Relaxed structures: Fm-3m ErAs(100) on Fm-3m CaS(100)

5 cells of ErAs(100) on 5 of CaS(100), with [03-1] along [01-3]; the film is strained by −0.9% and −0.9% in the plane and +0.5% along its normal. The learned potential PET-MAD placed the film on the substrate, for up to three pairs of terminations. DFT then relaxed up to 6 Å on each side of the interface, with the rest of the substrate held and the rest of the film rigid, and the same atoms of each slab alone.

The interface (25 As, 35 Ca, 25 Er and 35 S atoms), relaxed in r2SCAN+rVV10:
120
Lattice="4.0193 8.0386 0 -8.0386 4.0193 0 0 0 46.08" pbc="T T F"
S -2.006 2.008 6.984
S -6.026 6.027 6.984
S -2.006 6.027 6.984
S 2.013 6.027 6.984
S -2.006 10.046 6.984
Ca -4.016 4.017 7.065
Ca 0.003 4.017 7.065
Ca -4.016 8.036 7.065
Ca 0.003 8.036 7.065
Ca -4.016 12.055 7.065
Ca -2.007 2.009 9.824
Ca -6.027 6.028 9.824
Ca -2.007 6.028 9.824
Ca 2.012 6.028 9.824
Ca -2.007 10.047 9.824
S 0 -0.001 9.858
S -4.019 4.019 9.858
S 0 4.019 9.858
S -4.019 8.038 9.858
S 0 8.038 9.858
Ca 0 0 12.681
S -2.01 2.01 12.681
Ca -4.019 4.019 12.681
Ca 0 4.019 12.681
S -6.029 6.029 12.681
S -2.01 6.029 12.681
S 2.01 6.029 12.681
Ca -4.019 8.039 12.681
Ca 0 8.039 12.681
S -2.01 10.048 12.681
S 0 0 15.523
Ca -2.01 2.01 15.523
S -4.019 4.019 15.523
S 0 4.019 15.523
Ca -6.029 6.029 15.523
Ca -2.01 6.029 15.523
Ca 2.01 6.029 15.523
S -4.019 8.039 15.523
S 0 8.039 15.523
Ca -2.01 10.048 15.523
Ca 0 0 18.365
S -2.01 2.01 18.365
Ca -4.019 4.019 18.365
Ca 0 4.019 18.365
S -6.029 6.029 18.365
S -2.01 6.029 18.365
S 2.01 6.029 18.365
Ca -4.019 8.039 18.365
Ca 0 8.039 18.365
S -2.01 10.048 18.365
Ca -1.99 2.017 21.208
S -4.045 4.003 21.209
S 0.004 4.014 21.181
Ca -6.034 6.05 21.214
Ca -1.999 6.006 21.205
Ca 1.985 6.02 21.212
S -4 8.055 21.21
S -0.013 8.059 21.206
Ca -2.006 10.042 21.198
S -4 12.033 21.213
S -1.955 2.002 24.006
Ca -4.059 4.046 23.994
S -2.012 5.965 23.991
S 1.943 6.04 24.023
S -6.011 6.087 24.037
Ca -3.974 8.012 23.992
Ca 3.995 7.99 23.985
Ca 0.03 8.074 24
Ca -0.001 4.008 24.077
S -2.004 10.029 24.281
Er -1.971 9.911 27.219
As 0.038 3.875 27.317
As -5.558 4.662 27.325
As -2.395 7.108 27.328
As 0.83 9.471 27.325
As -4.762 10.325 27.327
Er -0.385 1.077 27.522
Er -2.753 4.296 27.509
Er 0.472 6.67 27.481
Er -5.2 7.459 27.491
Er -5.583 4.648 30.237
Er -2.367 7.117 30.234
Er 0.814 9.496 30.235
As -1.967 9.902 30.233
Er -4.754 10.298 30.235
As -0.362 1.064 30.272
Er 0.044 3.876 30.251
As -2.766 4.275 30.269
As 0.447 6.68 30.261
As -5.189 7.485 30.264
Er -0.359 1.058 33.117
As 0.042 3.872 33.117
Er -2.771 4.274 33.117
As -5.585 4.675 33.117
Er 0.444 6.685 33.117
As -2.369 7.087 33.117
Er -5.183 7.489 33.117
As 0.846 9.499 33.117
Er -1.967 9.9 33.117
As -4.781 10.302 33.117
As -0.36 1.06 36.013
Er 0.042 3.873 36.045
As -2.772 4.276 36.013
Er -5.585 4.676 36.045
As 0.443 6.687 36.013
Er -2.37 7.088 36.045
As -5.184 7.491 36.013
Er 0.846 9.5 36.045
As -1.968 9.903 36.013
Er -4.781 10.304 36.045
Er -0.362 1.061 38.853
Er -2.773 4.277 38.853
Er 0.442 6.688 38.853
Er -5.185 7.492 38.853
Er -1.97 9.904 38.853
As 0.042 3.875 39.007
As -5.585 4.679 39.007
As -2.37 7.09 39.007
As 0.846 9.502 39.007
As -4.781 10.306 39.007

The strained slab of Fm-3m ErAs(100) alone (25 As and 25 Er atoms), relaxed in r2SCAN+rVV10:
50
Lattice="4.0193 8.0386 0 -8.0386 4.0193 0 0 0 25.6" pbc="T T F"
As 0.045 3.867 6.993
As -5.582 4.67 6.993
As -2.367 7.082 6.993
As 0.849 9.494 6.993
As -4.778 10.297 6.993
Er -0.357 1.053 7.16
Er -2.768 4.269 7.16
Er 0.447 6.68 7.16
Er -5.18 7.484 7.16
Er -1.965 9.896 7.16
As -0.357 1.053 9.947
Er 0.045 3.867 9.915
As -2.768 4.268 9.947
Er -5.582 4.67 9.915
As 0.447 6.68 9.947
Er -2.366 7.082 9.915
As -5.18 7.484 9.947
Er 0.849 9.493 9.915
As -1.965 9.895 9.947
Er -4.778 10.297 9.915
Er -0.357 1.053 12.8
As 0.045 3.866 12.8
Er -2.768 4.268 12.8
As -5.582 4.67 12.8
Er 0.447 6.68 12.8
As -2.366 7.082 12.8
Er -5.18 7.484 12.8
As 0.849 9.493 12.8
Er -1.965 9.895 12.8
As -4.778 10.297 12.8
As -0.358 1.055 15.696
Er 0.044 3.868 15.728
As -2.769 4.27 15.696
Er -5.583 4.671 15.728
As 0.446 6.682 15.696
Er -2.367 7.083 15.728
As -5.181 7.486 15.696
Er 0.848 9.495 15.728
As -1.966 9.897 15.696
Er -4.779 10.298 15.728
Er -0.359 1.056 18.536
Er -2.771 4.271 18.536
Er 0.445 6.683 18.536
Er -5.182 7.487 18.536
Er -1.967 9.899 18.536
As 0.044 3.87 18.691
As -5.583 4.674 18.691
As -2.367 7.085 18.691
As 0.848 9.497 18.691
As -4.779 10.3 18.691
